Relaxed structures: amorphous Si54.5Al40.5Y5 oxynitride with 40% N

A learned potential made each cell by melting and quenching, and set its density. DFT then relaxed only the atoms.

A cell of the glass (Al13N19O28Si17Y2), relaxed in r2SCAN:
79
Lattice="9.8262 0 0 0 9.8262 0 0 0 9.8262" pbc="T T T"
O 7.382 5.201 0.066
Si 0.846 3.628 0.218
N 4.378 5.432 0.276
Al 8.92 6.23 0.291
Y 4.776 0.748 0.414
N 5.519 7.716 0.42
Si 3.853 7.084 0.471
O 0.929 9.647 0.754
N 9.16 3.014 0.866
O 7.546 9.609 0.916
Si 3.853 4.016 1.129
Al 6.127 5.952 1.083
N 2.23 3.567 1.187
N 3.072 0.799 2.042
O 9.183 6.23 1.986
O 3.19 7.143 1.985
Si 1.46 0.295 2.238
O 5.586 0.264 2.478
Si 9.168 2.52 2.503
Al 7.288 9.808 2.612
N 4.354 3.943 2.76
N 6.813 5.307 2.774
Al 2.706 2.493 2.867
N 0.795 1.713 3.027
N 7.873 1.642 3.145
O 1.277 8.734 3.095
Si 8.494 5.46 3.211
Al 4.167 0.24 3.407
O 9.237 3.939 3.441
Si 2.457 7.648 3.39
O 7.756 8.565 3.721
Si 5.754 4.423 3.802
Al 3.206 4.99 4.043
O 2.153 3.621 4.118
N 3.719 8.48 4.194
N 1.91 6.305 4.31
O 3.857 1.659 4.386
N 8.88 6.276 4.74
Si 7.611 2 4.774
Al 0.772 2.78 4.837
N 4.803 5.418 4.846
N 6.621 3.393 4.948
Si 7.994 7.745 5.064
Si 0.629 5.918 5.414
O 9.082 2.09 5.596
O 6.963 0.852 5.813
Si 3.469 8.571 5.831
O 0.646 4.35 5.979
N 6.52 7.612 5.962
Al 3.692 1.736 6.101
Si 5.306 6.405 6.13
O 9.036 8.702 6.07
O 1.928 9 6.077
O 1.979 2.172 6.265
O 4.358 0.03 6.428
Al 6.211 3.574 6.713
O 4.001 7.274 6.679
Al 6.092 9.334 6.663
Si 0.632 8.376 6.793
N 0.857 6.722 6.978
O 4.586 2.904 7.145
Al 1.529 3.511 7.28
O 5.617 5.209 7.353
Y 8.547 0.972 7.59
O 2.65 4.808 7.946
O 7.43 3 7.97
O 0.571 9.254 8.175
N 6.662 9.682 8.335
Al 4.377 4.322 8.44
Si 1.603 6.112 8.429
O 0.793 2.727 8.626
O 3.123 0.145 9.038
N 0.447 5.226 9.349
N 2.416 7.423 9.267
O 8.216 7.573 9.318
Si 1.812 9.118 9.319
Al 7.999 3.67 9.466
Si 6.983 8.588 9.605
O 4.667 3.035 9.824

A cell of the glass (Al13N19O28Si17Y2), relaxed in r2SCAN:
79
Lattice="9.8262 0 0 0 9.8262 0 0 0 9.8262" pbc="T T T"
O 0.026 1.772 0.009
Si 8.605 0.559 0.174
N 7.483 3.735 0.538
O 5.366 6.25 0.553
Al 1.448 8.717 0.572
Al 8.437 5.374 0.893
O 1.984 7.058 0.947
N 2.355 2.81 1.032
O 7.778 7.164 1.095
N 4.501 1.165 1.156
O 4.974 3.778 1.275
O 5.552 8.535 1.262
O 8.278 0.615 1.725
Al 0.964 1.858 1.707
Si 3.858 2.649 1.816
N 0.124 5.075 1.824
Si 6.256 6.942 1.824
O 1.297 0.097 1.945
Si 6.531 3.829 1.996
Si 1.436 6.108 2.223
Si 4.76 9.639 2.157
N 6.914 5.385 2.524
O 3.605 8.828 2.99
Al 8.267 1.601 3.198
N 0.074 2.497 3.205
N 6.705 2.615 3.218
N 1.015 7.347 3.294
Si 0.276 4.242 3.355
N 1.987 4.767 3.436
O 5.96 7.455 3.416
Al 1.868 8.943 3.364
N 3.901 2.694 3.537
O 5.44 0.346 3.642
Si 5.383 2.01 4.135
Al 7.289 6.086 4.25
Si 2.873 3.796 4.555
N 9.199 5.144 4.596
Si 0.056 6.804 4.594
N 8.368 7.597 4.642
Al 5.08 8.46 4.619
O 8.645 0.629 4.692
N 1.7 9.535 5.081
Al 0.841 1.335 5.19
O 1.764 2.827 5.338
Si 8.041 9.038 5.372
O 6.11 5.847 5.521
N 3.864 7.523 5.744
O 5.373 2.02 5.753
O 6.425 9.166 5.823
N 3.799 4.42 5.903
N 0.978 6.902 6.048
Si 2.209 8.125 6.041
Si 4.63 5.932 6.177
O 8.594 9.134 6.916
Al 4.502 2.981 6.957
Y 0.008 5.249 7.045
O 0.432 1.29 7.185
O 1.966 8.659 7.585
Al 0.355 9.325 7.648
Al 6.685 9.639 7.694
O 4.909 5.998 7.818
O 8.539 3.286 7.886
O 4.991 0.085 8.306
Si 0.041 2.41 8.289
O 5.83 3.502 8.258
N 3.451 2.206 8.382
O 1.126 3.615 8.399
O 6.771 8.109 8.529
N 7.47 1.157 8.86
Si 7.23 2.883 8.916
O 8.896 6.008 8.932
Y 4.534 7.806 9.007
O 3.264 4.784 9.245
Si 3.936 0.858 9.305
Si 2.559 3.371 9.26
Al 5.002 4.872 9.318
Al 8.242 7.602 9.277
N 9.567 9.008 9.443
O 2.936 9.425 9.706

A cell of the glass (Al13N18O28Si17Y), relaxed in r2SCAN:
77
Lattice="9.723 0 0 0 9.723 0 0 0 9.723" pbc="T T T"
O 4.463 6.17 0.549
O 5.897 8.386 0.491
N 9.139 1.723 0.62
Si 0.488 3.09 0.553
Si 7.677 2.797 0.812
O 2.777 8.105 0.757
Si 2.896 6.507 0.912
Al 7.475 7.349 0.887
Si 9.34 0.083 1.003
Si 3.427 2.592 0.991
N 8.895 4.112 0.977
O 9.166 6.689 1.001
O 3.759 1.03 1.392
Al 6.235 0.249 1.476
N 1.883 3.174 1.521
N 7.998 9.039 1.789
N 6.585 2.06 1.903
Al 2.801 9.362 1.859
Si 8.749 5.459 1.998
O 0.98 9.703 2.077
O 4.16 3.62 2.176
O 7.144 5.972 2.225
N 2.719 5.969 2.581
Si 2.613 4.275 2.697
Al 5.576 2.927 3.235
O 6.007 9.507 3.222
O 9.418 5.192 3.406
O 3.453 8.768 3.446
Si 7.581 8.997 3.542
Al 6.46 6.035 3.942
Al 0.639 9.62 3.877
Al 3.371 7.011 4
N 8.65 0.402 4.24
N 2.127 3.775 4.238
O 7.361 7.552 4.232
Al 4.67 0.179 4.338
N 4.344 1.979 4.271
O 6.532 4.207 4.282
O 0.683 7.986 4.425
Al 0.428 4.354 4.744
O 4.825 6.239 4.73
O 1.816 0.928 4.82
Si 2.878 2.438 4.935
O 9.059 3.043 5.236
Si 8.603 1.483 5.574
O 2.675 7.283 5.717
Si 0.989 7.187 5.771
O 0.575 5.65 5.929
Al 7.091 3.646 5.99
N 5.071 9.37 5.983
N 7.046 1.774 6.135
Si 1.663 0.901 6.572
N 2.469 2.379 6.633
Al 4.375 5.638 6.732
N 9.707 0.791 6.794
Si 6.25 0.436 6.912
Al 3.784 8.452 6.863
N 5.632 4.297 7.137
O 0.163 7.762 7.123
O 8.136 4.676 7.236
O 2.864 4.873 7.217
O 2.392 9.419 7.295
O 7.521 9.139 7.394
Si 9.112 9.164 7.662
N 4.553 7.146 7.772
Si 2.537 3.492 7.957
O 5.586 1.021 8.273
Si 6.87 4.804 8.307
Al 5.34 2.751 8.378
Y 0.059 5.772 8.561
O 0.997 3.467 8.7
N 3.667 2.958 9.111
N 6.928 6.336 9.085
Si 5.35 7.064 9.217
N 6.775 3.414 9.274
O 9.481 9.04 9.264
O 1.829 5.801 9.678

A cell of the glass (Al13N19O28Si17Y2), relaxed in r2SCAN:
79
Lattice="9.8262 0 0 0 9.8262 0 0 0 9.8262" pbc="T T T"
N 2.054 3.074 0.104
O 2.781 0.475 0.226
O 5.988 4.409 0.311
O 0.145 1.18 0.389
Al 0.715 4.27 0.632
Si 1.674 1.566 0.766
Si 8.651 2.022 0.938
O 5.339 9.406 0.982
O 6.786 7.01 1.088
Al 5.648 5.629 1.466
O 1.063 5.791 1.5
N 9.107 3.531 1.688
O 4.075 6.567 1.767
Y 8.901 7.019 1.789
N 7.732 1.062 1.914
Al 5.95 0.66 2.383
O 1.631 1.39 2.404
O 4.951 2.047 2.517
Al 2.543 5.627 2.514
O 9.425 8.869 2.787
N 3.075 3.979 2.969
N 5.729 4.687 2.998
O 3.733 9.142 3.119
Si 4.065 7.572 3.15
Si 8.341 0.232 3.262
Si 4.638 3.402 3.364
Si 8.729 4.004 3.393
Al 1.794 2.816 3.451
N 8.203 5.831 3.609
O 2.6 6.986 3.684
Y 1.724 9.436 3.925
N 6.812 9.665 3.853
N 5.534 7.28 3.998
N 0.44 3.862 4.114
Si 6.417 5.753 4.052
O 7.67 3.229 4.373
O 9.227 0.98 4.476
O 2.303 1.755 4.824
Si 6.106 8.649 4.94
N 4.743 3.014 5.106
O 0.247 7.871 5.233
Al 8.77 6.609 5.271
Al 6.474 3.389 5.749
N 6.431 5.295 5.671
Si 0.544 3.975 5.788
Si 3.29 2.579 5.852
O 4.934 9.262 5.877
Si 8.812 1.391 6.054
O 2.264 4.072 6.118
N 7.221 7.796 6.102
N 9.578 5.371 6.374
O 7.199 1.632 6.565
O 4.249 6.796 6.598
O 2.133 8.897 6.575
N 9.6 2.749 6.698
Si 6.003 6.547 6.681
Si 0.555 8.563 6.705
N 9.216 9.791 6.88
Al 3.805 8.527 6.962
Al 3.188 5.376 7.132
O 3.192 1.884 7.285
Si 8.097 8.628 7.504
O 6.873 3.842 7.668
Si 0.267 6.005 7.844
N 9.502 7.604 7.927
Al 8.589 3.523 8.047
O 1.863 6.118 7.973
N 4.26 4.346 8.101
N 6.211 6.43 8.345
Al 6.744 1.231 8.357
Si 5.8 4.765 8.598
N 7.076 9.267 8.638
Al 3.499 2.833 8.738
O 4.327 8.702 8.665
O 9.548 4.834 8.965
O 5.025 1.523 9.057
O 7.962 2.281 9.246
Al 6.108 7.97 9.505
Si 4.31 0.157 9.691

A cell of the glass (Al13N20O29Si19Y), relaxed in r2SCAN:
82
Lattice="9.9514 0 0 0 9.9514 0 0 0 9.9514" pbc="T T T"
N 3.562 1.512 0.001
Si 6.081 5.081 0.013
O 1.094 7.85 0.034
O 5.69 3.434 0.465
Si 0.634 4.854 0.607
Si 3.282 5.491 0.675
N 3.437 9.071 0.761
Y 9.421 1.461 1.118
O 0.735 3.241 1.086
Si 2.17 8.04 1.333
O 7.022 5.12 1.362
Si 3.497 0.744 1.532
O 3.206 4.213 1.757
N 3.033 6.697 1.841
Si 6.649 3.605 1.885
N 0.642 5.624 2.095
N 7.813 2.471 2.199
Al 2.02 2.984 2.333
N 2.074 1.155 2.428
N 1.042 8.56 2.475
O 4.772 1.113 2.606
Si 0.265 7.067 2.841
O 8.695 7.424 2.995
Al 2.396 5.461 3.13
N 5.671 3.631 3.256
O 9.439 1.002 3.514
Al 1.041 0.051 3.566
O 6.131 6.434 3.668
Si 8.255 2.109 3.79
Si 5.22 2.087 3.853
O 1.925 3.796 3.916
Si 5.503 5.077 4.22
O 1.357 6.697 4.242
Al 7.522 7.3 4.209
O 3.867 5.249 4.379
O 6.775 1.408 4.571
N 8.789 3.362 4.788
O 7.385 8.839 4.929
N 4.132 2.321 5.131
Al 3.136 3.905 5.357
O 8.489 6.254 5.373
N 1.287 9.246 5.356
Si 1.866 7.634 5.505
Si 7.991 4.618 5.607
N 6.326 4.654 5.666
O 3.442 7.697 5.743
Si 6.773 0.03 5.814
Al 0.203 3.241 6.074
N 5.09 9.821 6.064
Si 4.36 1.376 6.506
O 1.756 3.932 6.509
Si 1.36 0.352 6.686
N 0.238 1.556 6.729
Si 4.604 8.299 6.696
O 1.347 6.618 6.762
Al 9.498 6.389 6.867
O 5.706 7.176 6.891
N 9.066 4.553 7.03
O 3.907 4.932 7.035
O 2.895 0.882 7.147
Al 5.603 5.428 7.169
N 7.451 0.283 7.329
O 5.098 2.165 7.678
Al 2.314 5.164 7.698
Al 8.871 1.24 7.911
O 9.22 7.627 8
O 3.999 8.607 8.237
O 1.336 9.466 8.175
N 6.834 4.907 8.498
Si 8.389 4.242 8.577
O 8.605 2.657 8.946
Al 3.032 0.043 8.956
Si 0.092 8.59 8.97
Si 7.211 9.684 8.999
Al 5.203 2.016 9.408
N 8.967 9.858 9.397
N 2.012 5.161 9.502
O 6.465 8.339 9.475
O 9.265 5.061 9.652
O 6.501 0.931 9.811
N 4.715 6.041 9.829
Al 4.801 7.929 9.784

A cell of the glass (Al13N19O30Si18Y2), relaxed in r2SCAN:
82
Lattice="9.9604 0 0 0 9.9604 0 0 0 9.9604" pbc="T T T"
O 6.78 9.068 0.095
O 6.076 1.839 0.163
N 3.967 6.992 0.365
N 0.272 2.684 0.581
Si 0.397 4.322 0.688
Al 8.078 5.797 0.704
Si 2.301 6.952 0.664
N 1.911 5.202 0.802
O 2.02 0.014 0.891
Si 3.436 4.394 1.105
O 8.47 7.515 1.159
O 3.358 2.801 1.297
Y 5.559 7.732 1.618
O 6.605 5.651 1.703
Si 6.576 1.75 1.758
Al 9.802 1.294 1.912
O 9.277 4.88 1.934
O 8.082 1.474 2.056
O 2.145 7.646 2.15
N 5.434 0.527 2.343
Si 1.676 9.204 2.348
Al 4.295 2.074 2.594
N 5.91 3.046 2.581
N 0.075 9.457 2.633
N 4.117 5.024 2.664
Si 5.819 4.675 2.816
Al 8.892 8.145 2.877
O 0.85 1.984 3.22
O 7.224 8.593 3.213
N 2.647 9.859 3.648
Al 9.674 4.967 3.661
Si 6.033 9.604 3.666
O 4.849 8.379 3.823
O 3.281 2.532 4.044
O 9.41 6.761 3.968
Al 3.086 4.397 4.114
Si 1.98 1.429 4.186
O 1.336 4.612 4.234
O 6.514 5.187 4.224
Si 3.461 8.733 4.658
O 6.246 0.414 5.011
O 2.722 7.342 5.048
N 8.992 4.155 5.267
Si 7.451 4.95 5.544
N 1.594 1.23 5.801
O 3.243 4.903 5.814
Al 9.583 7.126 5.751
Al 0.809 4.425 6.03
O 0.216 8.718 6.057
O 3.915 9.275 6.134
N 8.701 0.949 6.325
N 7.887 6.406 6.31
O 6.76 3.73 6.42
Si 2.738 6.355 6.37
Al 7.059 0.171 6.495
Si 0.283 0.306 6.476
Al 8.369 2.753 6.554
N 0.989 6.158 6.788
O 6.253 8.421 7.131
Si 2.115 1.944 7.301
O 1.178 3.301 7.294
Si 4.537 8.51 7.42
N 3.928 6.878 7.541
O 6.248 1.043 7.737
O 3.622 2.253 7.688
Si 7.234 7.086 7.712
N 1.104 0.716 8.156
Y 5.557 3.087 8.204
O 8.409 2.84 8.288
Al 0.21 6.704 8.487
N 8.606 7.758 8.457
O 4.391 9.35 8.771
N 6.364 6.174 8.874
Si 4.659 6.164 9.037
Al 9.562 1.822 9.104
Al 5.782 0.323 9.253
N 1.314 7.802 9.471
Si 1.093 9.54 9.546
O 4.318 4.579 9.572
O 9.485 5.344 9.552
N 9.398 0.056 9.924
Si 8.374 8.69 9.865
